Relaxed structures from a DFT study of the fcc Cu(111) / about 10 Å of melt-quenched Ti3SiN4 / fcc Cu(111) junction

They can include metastable forms and reference structures, such as a clean host or a free molecule. Learned potentials proposed many of the starting structures, and made any amorphous part.

One of the parted halves (Cu70N32Si8Ti24), relaxed in r2SCAN with the first 28 atoms held:
134
Lattice="8.7588 0 0 2.1897 8.8496 0 0 0 42" pbc="T T F"
Cu 0.217 0.579 32.79
Cu 4.596 0.579 32.79
Cu 2.406 1.844 32.79
Cu 6.786 1.844 32.79
Cu 4.596 3.108 32.79
Cu 8.975 3.108 32.79
Cu 2.406 4.372 32.79
Cu 6.786 4.372 32.79
Cu 4.596 5.636 32.79
Cu 8.975 5.636 32.79
Cu 2.406 6.9 32.79
Cu 6.786 6.9 32.79
Cu 4.596 8.165 32.79
Cu 8.975 8.165 32.79
Cu 3.136 0.579 34.854
Cu 7.516 0.579 34.854
Cu 0.946 1.844 34.854
Cu 5.326 1.844 34.854
Cu 3.136 3.108 34.854
Cu 7.516 3.108 34.854
Cu 5.326 4.372 34.854
Cu 9.705 4.372 34.854
Cu 3.136 5.636 34.854
Cu 7.516 5.636 34.854
Cu 5.326 6.9 34.854
Cu 9.705 6.9 34.854
Cu 3.136 8.165 34.854
Cu 7.516 8.165 34.854
Si 7.542 7.646 16.325
N 9.029 1.768 16.709
Si 6.217 4.228 16.819
Ti 4.447 1.173 16.936
N 5.838 2.518 16.921
N 1.675 5.108 17.104
Si 8.849 5.815 17.072
N 3.599 6.88 17.093
Ti 3.207 8.843 17.074
N 7.876 4.426 17.322
Ti 3.666 4.853 17.264
Ti 1.196 3.227 17.586
N 2.796 0.229 17.722
Ti 7.329 1.419 17.674
N 7.973 8.822 17.669
Ti 5.389 7.141 17.793
N 3.284 2.881 17.851
N 5.411 4.874 18.376
N 10.729 8.664 18.458
Ti 2.116 6.674 18.569
N 8.877 6.49 18.738
Ti 5.106 2.842 19.077
Ti 2.674 1.472 19.234
Ti 7.285 5.393 19.172
N 7.02 2.211 19.446
N 1.143 2.874 19.477
Ti 8.066 8.121 19.569
N 6.241 7.037 19.65
N 4.359 1.061 20.09
Ti 8.632 1.149 20.143
Ti 4.582 5.559 20.279
N 2.544 5.849 20.329
N 1.681 0.364 20.761
Ti 1.234 4.294 20.814
N 4.976 3.784 20.902
N 7.953 4.853 20.954
N 9.747 8.475 20.97
Ti 5.708 8.371 21.138
Ti 6.917 3.088 21.208
Ti 2.688 7.302 21.636
N 8.558 2.158 21.881
N 4.594 6.77 21.885
N 7.479 7.686 22.075
Si 6.529 0.053 22.257
Ti 1.599 1.575 22.318
N 2.254 3.493 22.281
Si 8.092 5.952 22.328
N 6.055 1.742 22.512
Ti 4.361 2.851 22.565
N 3.37 0.861 23.24
N 2.42 6.652 23.48
Ti 7.877 1.909 23.691
N 5.255 4.299 23.667
Ti 1.543 4.666 23.748
Ti 4.518 6.251 23.74
N 0.739 0.55 23.85
N 9.167 8.715 23.923
Ti 6.936 8.427 24.141
N 8.613 3.638 24.293
Ti 6.991 4.835 24.415
N 6.372 6.694 24.462
Si 10.664 8.016 24.473
Si 2.316 0.591 24.678
Si 3.91 3.983 24.895
Cu 8.923 3.177 26.231
Cu 6.796 6.845 26.449
Cu 2.393 6.954 26.531
Cu 4.634 8.13 26.527
Cu 8.983 8.184 26.501
Cu 0.226 0.612 26.591
Cu 4.628 0.577 26.619
Cu 6.81 1.84 26.646
Cu 2.439 1.914 26.557
Cu 2.353 4.417 26.602
Cu 4.558 5.574 26.632
Cu 8.973 5.663 26.6
Cu 4.666 3.029 26.78
Cu 6.752 4.344 26.844
Cu 0.94 1.87 28.58
Cu 9.679 4.353 28.613
Cu 5.338 6.906 28.611
Cu 9.72 6.901 28.65
Cu 7.526 8.141 28.596
Cu 3.175 8.167 28.649
Cu 7.537 0.548 28.664
Cu 3.138 0.598 28.656
Cu 5.346 1.819 28.741
Cu 3.119 3.114 28.702
Cu 7.54 3.072 28.709
Cu 3.116 5.656 28.671
Cu 7.519 5.667 28.688
Cu 5.302 4.382 28.79
Cu 1.673 0.585 30.712
Cu 6.064 0.555 30.728
Cu 3.861 1.842 30.75
Cu 8.253 1.822 30.732
Cu 1.659 3.099 30.72
Cu 8.242 4.374 30.725
Cu 1.664 5.623 30.717
Cu 3.878 6.899 30.73
Cu 8.251 6.903 30.727
Cu 10.451 8.145 30.72
Cu 6.065 8.167 30.704
Cu 6.065 3.099 30.764
Cu 3.844 4.375 30.76
Cu 6.057 5.655 30.752

One of the parted halves (Cu70N32Si8Ti24, net moment 1 μB), relaxed in r2SCAN with the first 28 atoms held:
134
Lattice="8.7588 0 0 2.1897 8.8496 0 0 0 42" pbc="T T F"
Cu 0.217 0.579 32.79
Cu 4.596 0.579 32.79
Cu 2.406 1.844 32.79
Cu 6.786 1.844 32.79
Cu 4.596 3.108 32.79
Cu 8.975 3.108 32.79
Cu 2.406 4.372 32.79
Cu 6.786 4.372 32.79
Cu 4.596 5.636 32.79
Cu 8.975 5.636 32.79
Cu 2.406 6.9 32.79
Cu 6.786 6.9 32.79
Cu 4.596 8.165 32.79
Cu 8.975 8.165 32.79
Cu 3.136 0.579 34.854
Cu 7.516 0.579 34.854
Cu 0.946 1.844 34.854
Cu 5.326 1.844 34.854
Cu 3.136 3.108 34.854
Cu 7.516 3.108 34.854
Cu 5.326 4.372 34.854
Cu 9.705 4.372 34.854
Cu 3.136 5.636 34.854
Cu 7.516 5.636 34.854
Cu 5.326 6.9 34.854
Cu 9.705 6.9 34.854
Cu 3.136 8.165 34.854
Cu 7.516 8.165 34.854
Si 7.555 7.709 16.345
N 9.023 1.801 16.723
Si 6.219 4.283 16.832
Ti 4.394 1.28 16.917
N 5.84 2.577 16.924
Ti 1.002 0.017 17.075
N 1.677 5.141 17.118
Si 8.849 5.86 17.084
N 3.604 6.911 17.104
N 7.881 4.465 17.338
Ti 3.672 4.891 17.271
Ti 1.175 3.263 17.594
N 5.776 0.019 17.696
N 2.771 0.268 17.742
Ti 7.306 1.448 17.68
Ti 5.397 7.185 17.808
N 3.279 2.906 17.863
N 5.414 4.912 18.398
N 10.719 8.687 18.462
Ti 2.122 6.7 18.582
N 8.886 6.512 18.761
Ti 5.093 2.852 19.09
Ti 2.651 1.497 19.249
Ti 7.282 5.422 19.186
N 7.006 2.217 19.457
N 1.13 2.896 19.485
Ti 8.079 8.149 19.545
N 6.263 7.087 19.648
N 4.333 1.109 20.139
Ti 8.62 1.166 20.152
Ti 4.577 5.582 20.288
N 2.545 5.872 20.343
N 1.668 0.382 20.77
Ti 1.228 4.322 20.822
N 4.974 3.808 20.905
N 7.946 4.873 20.963
N 9.747 8.488 20.981
Ti 6.911 3.106 21.217
Ti 5.702 8.43 21.178
Ti 2.69 7.329 21.644
N 8.547 2.176 21.889
N 4.601 6.791 21.889
N 7.473 7.699 22.104
Si 6.525 0.063 22.266
Ti 1.586 1.599 22.327
N 2.245 3.511 22.285
Si 8.085 5.966 22.343
N 6.052 1.755 22.518
Ti 4.356 2.852 22.55
N 3.364 0.853 23.224
N 2.419 6.666 23.483
Ti 7.867 1.918 23.7
N 5.245 4.302 23.665
Ti 4.514 6.256 23.742
Ti 1.536 4.678 23.756
N 0.735 0.561 23.852
N 9.166 8.729 23.933
Ti 6.933 8.423 24.145
N 8.61 3.647 24.299
Ti 6.981 4.835 24.421
N 6.363 6.692 24.474
Si 10.662 8.027 24.479
Si 2.316 0.594 24.672
Si 3.905 3.983 24.891
Cu 8.923 3.18 26.235
Cu 6.796 6.848 26.455
Cu 2.394 6.955 26.53
Cu 4.633 8.135 26.525
Cu 8.98 8.186 26.502
Cu 0.226 0.613 26.592
Cu 4.628 0.581 26.621
Cu 6.81 1.843 26.646
Cu 2.442 1.917 26.551
Cu 2.354 4.421 26.603
Cu 4.559 5.576 26.631
Cu 8.973 5.667 26.599
Cu 4.667 3.034 26.778
Cu 6.752 4.346 26.849
Cu 0.942 1.872 28.578
Cu 9.679 4.355 28.612
Cu 5.337 6.908 28.611
Cu 9.72 6.904 28.649
Cu 7.526 8.144 28.597
Cu 3.175 8.169 28.648
Cu 3.137 0.6 28.656
Cu 7.538 0.551 28.664
Cu 5.346 1.822 28.741
Cu 3.119 3.116 28.7
Cu 7.541 3.074 28.711
Cu 3.116 5.658 28.671
Cu 7.519 5.67 28.69
Cu 5.301 4.385 28.791
Cu 1.673 0.586 30.711
Cu 6.064 0.557 30.727
Cu 3.861 1.843 30.749
Cu 8.254 1.823 30.732
Cu 1.659 3.1 30.719
Cu 8.242 4.375 30.726
Cu 1.664 5.624 30.717
Cu 3.878 6.9 30.73
Cu 8.251 6.905 30.728
Cu 10.452 8.146 30.72
Cu 6.064 8.168 30.704
Cu 6.065 3.101 30.764
Cu 3.843 4.376 30.76
Cu 6.057 5.656 30.753

One of the parted halves (Cu70), relaxed in r2SCAN with the first 28 atoms held:
70
Lattice="8.7588 0 0 2.1897 8.8496 0 0 0 42" pbc="T T F"
Cu 2.92 0 6.5
Cu 7.299 0 6.5
Cu 0.73 1.264 6.5
Cu 5.109 1.264 6.5
Cu 2.92 2.528 6.5
Cu 7.299 2.528 6.5
Cu 5.109 3.793 6.5
Cu 9.489 3.793 6.5
Cu 2.92 5.057 6.5
Cu 7.299 5.057 6.5
Cu 5.109 6.321 6.5
Cu 9.489 6.321 6.5
Cu 2.92 7.585 6.5
Cu 7.299 7.585 6.5
Cu 1.46 0 8.564
Cu 5.839 0 8.564
Cu 3.65 1.264 8.564
Cu 8.029 1.264 8.564
Cu 1.46 2.528 8.564
Cu 5.839 2.528 8.564
Cu 3.65 3.793 8.564
Cu 8.029 3.793 8.564
Cu 1.46 5.057 8.564
Cu 5.839 5.057 8.564
Cu 3.65 6.321 8.564
Cu 8.029 6.321 8.564
Cu 5.839 7.585 8.564
Cu 10.219 7.585 8.564
Cu 4.378 0.004 10.623
Cu 8.757 0.005 10.623
Cu 2.188 1.269 10.623
Cu 6.568 1.269 10.623
Cu 4.378 2.533 10.623
Cu 8.757 2.533 10.623
Cu 2.188 3.797 10.623
Cu 6.568 3.797 10.623
Cu 4.378 5.062 10.623
Cu 8.757 5.062 10.623
Cu 2.188 6.326 10.623
Cu 6.568 6.326 10.623
Cu 4.378 7.59 10.623
Cu 8.757 7.59 10.623
Cu 2.916 0.009 12.682
Cu 7.296 0.009 12.682
Cu 0.726 1.273 12.683
Cu 5.106 1.273 12.682
Cu 2.916 2.538 12.683
Cu 7.296 2.537 12.683
Cu 5.106 3.802 12.683
Cu 9.486 3.802 12.682
Cu 2.916 5.066 12.683
Cu 7.296 5.066 12.683
Cu 5.106 6.33 12.682
Cu 9.485 6.33 12.683
Cu 2.916 7.594 12.682
Cu 7.295 7.594 12.683
Cu 1.459 0.017 14.725
Cu 5.839 0.017 14.725
Cu 3.649 1.281 14.725
Cu 8.028 1.281 14.725
Cu 1.459 2.545 14.725
Cu 5.839 2.545 14.725
Cu 3.648 3.81 14.726
Cu 8.028 3.81 14.725
Cu 1.459 5.074 14.725
Cu 5.838 5.074 14.725
Cu 3.649 6.338 14.725
Cu 8.028 6.338 14.726
Cu 5.838 7.602 14.725
Cu 10.218 7.602 14.725

One of the parted halves (Cu70N32Si8Ti24), relaxed in r2SCAN with the first 28 atoms held:
134
Lattice="8.7588 0 0 2.1897 8.8496 0 0 0 42" pbc="T T F"
Cu 0.849 0.64 32.614
Cu 5.229 0.64 32.614
Cu 3.039 1.904 32.614
Cu 7.419 1.904 32.614
Cu 0.849 3.168 32.614
Cu 5.229 3.168 32.614
Cu 3.039 4.432 32.614
Cu 7.419 4.432 32.614
Cu 5.229 5.697 32.614
Cu 9.608 5.697 32.614
Cu 3.039 6.961 32.614
Cu 7.419 6.961 32.614
Cu 5.229 8.225 32.614
Cu 9.608 8.225 32.614
Cu 2.309 0.64 34.678
Cu 6.689 0.64 34.678
Cu 4.499 1.904 34.678
Cu 8.878 1.904 34.678
Cu 2.309 3.168 34.678
Cu 6.689 3.168 34.678
Cu 4.499 4.432 34.678
Cu 8.878 4.432 34.678
Cu 2.309 5.697 34.678
Cu 6.689 5.697 34.678
Cu 4.499 6.961 34.678
Cu 8.878 6.961 34.678
Cu 2.309 8.225 34.678
Cu 6.689 8.225 34.678
N 6.762 6.212 15.841
Si 7.663 0.931 16.691
Ti 2.684 4.746 16.747
N 4.328 3.853 16.91
N 3.725 6.506 17.016
Ti 7.883 7.061 17.026
Ti 5.593 5.624 17.069
N 9.754 6.346 17.109
N 6.065 0.31 17.237
Ti 4.707 1.89 17.173
Si 8.641 3.659 17.187
N 3.003 1.29 17.316
Ti 4.646 8.356 17.631
N 2.443 8.816 17.748
Si 2.319 7.099 17.839
N 1.503 3.873 18.048
N 7.925 2.274 18.06
N 7.57 4.846 18.096
N 6.162 7.283 18.06
Ti 2.795 2.682 18.912
Si 8.779 1.125 19.027
N 4.858 2.151 19.105
Ti 9.267 5.466 19.062
Ti 5.814 0.242 19.326
Ti 6.329 3.527 19.284
N 2.307 6.415 19.448
N 8.441 7.207 19.548
N 1.483 1.436 19.921
N 5.378 5.173 19.921
Ti 6.559 6.769 19.955
N 7.623 0.555 20.12
Si 4.531 8.67 20.2
Ti 3.631 5.462 20.623
N 6.277 8.731 20.635
N 3.022 3.644 20.771
Ti 10.156 7.534 20.829
N 6.41 2.979 21.073
Ti 4.503 2.027 21.245
N 3.632 7.742 21.345
Ti 1.43 2.628 21.572
Si 8.929 5.319 21.796
Ti 7.251 1.352 21.899
N 7.254 6.172 21.915
Ti 6.055 4.639 22.005
Ti 7.477 8.189 22.293
N 4.306 5.475 22.597
N 9.657 8.346 22.624
N 2.805 1.951 22.655
N 5.441 1.269 22.93
N 8.764 2.052 22.949
Si 4.18 7.209 22.912
Ti 3.236 3.918 23.358
N 5.698 7.87 23.434
Ti 9.97 6.656 23.803
Ti 8.836 3.791 23.947
N 6.886 4.328 23.931
Ti 3.748 0.951 23.952
Ti 8.622 0.42 24.136
Ti 6.886 6.321 24.102
N 2.992 7.527 24.106
Ti 5.926 2.667 24.27
N 1.792 4.732 24.395
N 4.104 2.89 24.859
Si 8.374 8.384 24.904
Cu 2.923 4.461 26.14
Cu 3.157 7.018 26.054
Cu 7.288 4.337 26.228
Cu 9.47 5.575 26.235
Cu 7.404 1.759 26.282
Cu 2.989 1.895 26.355
Cu 9.475 3.055 26.435
Cu 5.293 8.226 26.374
Cu 0.924 0.645 26.528
Cu 5.224 5.721 26.475
Cu 5.177 0.667 26.574
Cu 5.085 3.22 26.605
Cu 7.443 6.911 26.556
Cu 9.794 8.069 26.609
Cu 2.3 5.753 28.232
Cu 6.68 3.129 28.429
Cu 2.299 3.207 28.399
Cu 8.852 4.431 28.413
Cu 4.479 6.99 28.429
Cu 6.706 0.611 28.527
Cu 2.369 0.665 28.492
Cu 8.864 1.89 28.534
Cu 4.416 4.471 28.519
Cu 6.668 5.637 28.502
Cu 4.483 1.907 28.583
Cu 8.887 6.918 28.561
Cu 2.37 8.227 28.556
Cu 6.695 8.203 28.566
Cu 1.591 1.926 30.536
Cu 8.142 3.187 30.532
Cu 5.94 4.417 30.543
Cu 1.579 4.463 30.484
Cu 3.746 5.721 30.527
Cu 5.942 6.94 30.547
Cu 3.775 0.642 30.596
Cu 8.157 0.641 30.581
Cu 5.972 1.906 30.573
Cu 3.748 3.184 30.57
Cu 8.137 5.681 30.566
Cu 10.352 6.957 30.554
Cu 3.794 8.243 30.561
Cu 8.156 8.219 30.587

One of the parted halves (Cu70N32Si8Ti24, net moment 0.7 μB), relaxed in r2SCAN with the first 28 atoms held:
134
Lattice="8.7588 0 0 2.1897 8.8496 0 0 0 42" pbc="T T F"
Cu 0.849 0.64 32.614
Cu 5.229 0.64 32.614
Cu 3.039 1.904 32.614
Cu 7.419 1.904 32.614
Cu 0.849 3.168 32.614
Cu 5.229 3.168 32.614
Cu 3.039 4.432 32.614
Cu 7.419 4.432 32.614
Cu 5.229 5.697 32.614
Cu 9.608 5.697 32.614
Cu 3.039 6.961 32.614
Cu 7.419 6.961 32.614
Cu 5.229 8.225 32.614
Cu 9.608 8.225 32.614
Cu 2.309 0.64 34.678
Cu 6.689 0.64 34.678
Cu 4.499 1.904 34.678
Cu 8.878 1.904 34.678
Cu 2.309 3.168 34.678
Cu 6.689 3.168 34.678
Cu 4.499 4.432 34.678
Cu 8.878 4.432 34.678
Cu 2.309 5.697 34.678
Cu 6.689 5.697 34.678
Cu 4.499 6.961 34.678
Cu 8.878 6.961 34.678
Cu 2.309 8.225 34.678
Cu 6.689 8.225 34.678
N 6.801 6.428 15.764
Si 7.747 1.134 16.678
N 4.662 3.956 16.842
Ti 2.966 4.792 16.838
Ti 7.948 7.394 16.841
Ti 5.757 5.728 17.018
N 3.825 6.598 17.042
N 6.122 0.502 17.144
Ti 4.746 2.028 17.193
N 3.01 1.438 17.268
Si 8.591 3.793 17.283
N 9.684 6.597 17.254
Ti 4.737 8.498 17.628
N 0.331 0.087 17.73
Si 2.399 7.221 17.834
N 1.502 3.967 18.073
N 6.395 7.497 18.131
N 7.927 2.379 18.155
N 7.524 4.968 18.326
Ti 2.703 2.707 18.968
Ti 9.404 5.617 19.043
Si 8.774 1.167 19.057
N 4.831 2.18 19.136
Ti 5.677 0.169 19.313
Ti 6.322 3.474 19.324
N 2.407 6.501 19.424
Ti 6.811 6.366 19.671
N 1.475 1.43 19.967
N 5.327 5.1 20.02
N 7.606 0.559 20.108
N 8.485 7.24 20.085
Si 4.567 8.637 20.214
Ti 3.617 5.443 20.662
N 6.251 8.831 20.658
N 3.02 3.6 20.783
Ti 10.251 7.608 20.869
N 6.416 2.959 21.123
Ti 4.5 1.991 21.251
N 3.679 7.688 21.371
Ti 1.433 2.61 21.642
Ti 7.257 1.32 21.904
Si 9.002 5.266 21.883
N 7.3 6.004 21.936
Ti 6.009 4.587 22.065
Ti 7.552 8.029 22.064
N 4.26 5.415 22.636
N 2.825 1.906 22.691
N 9.742 8.335 22.657
N 5.468 1.124 22.885
Si 4.226 7.153 22.935
N 8.762 2.048 22.98
Ti 3.267 3.844 23.447
N 5.782 7.759 23.387
Ti 3.807 0.833 23.906
Ti 10.023 6.646 23.88
Ti 8.875 3.772 24.017
N 6.893 4.286 24.012
Ti 8.676 0.419 24.147
Ti 6.989 6.287 24.096
N 3.057 7.508 24.138
Ti 5.992 2.55 24.262
N 1.839 4.695 24.48
Si 8.441 8.484 24.808
N 4.178 2.744 24.859
Cu 3.162 7.024 26.094
Cu 7.281 4.339 26.201
Cu 2.918 4.489 26.23
Cu 7.434 1.761 26.328
Cu 2.998 1.888 26.328
Cu 9.459 5.577 26.276
Cu 5.291 8.23 26.4
Cu 0.928 0.648 26.547
Cu 5.194 0.647 26.545
Cu 9.495 3.057 26.47
Cu 5.238 5.731 26.469
Cu 7.458 6.951 26.525
Cu 5.088 3.219 26.576
Cu 9.78 8.065 26.588
Cu 2.292 5.75 28.295
Cu 6.68 3.139 28.422
Cu 2.307 3.193 28.417
Cu 8.851 4.424 28.434
Cu 4.477 6.985 28.437
Cu 6.703 0.609 28.519
Cu 2.37 0.667 28.499
Cu 4.425 4.469 28.5
Cu 6.679 5.648 28.483
Cu 2.363 8.223 28.548
Cu 4.49 1.903 28.563
Cu 8.866 1.888 28.555
Cu 8.882 6.922 28.556
Cu 6.696 8.207 28.557
Cu 1.592 1.924 30.547
Cu 8.138 3.185 30.541
Cu 5.942 4.422 30.535
Cu 1.58 4.457 30.497
Cu 3.75 5.715 30.53
Cu 5.944 6.942 30.543
Cu 3.777 0.643 30.592
Cu 8.154 0.637 30.581
Cu 5.972 1.908 30.565
Cu 3.756 3.182 30.565
Cu 8.136 5.682 30.564
Cu 10.35 6.958 30.557
Cu 3.792 8.24 30.56
Cu 8.155 8.219 30.586
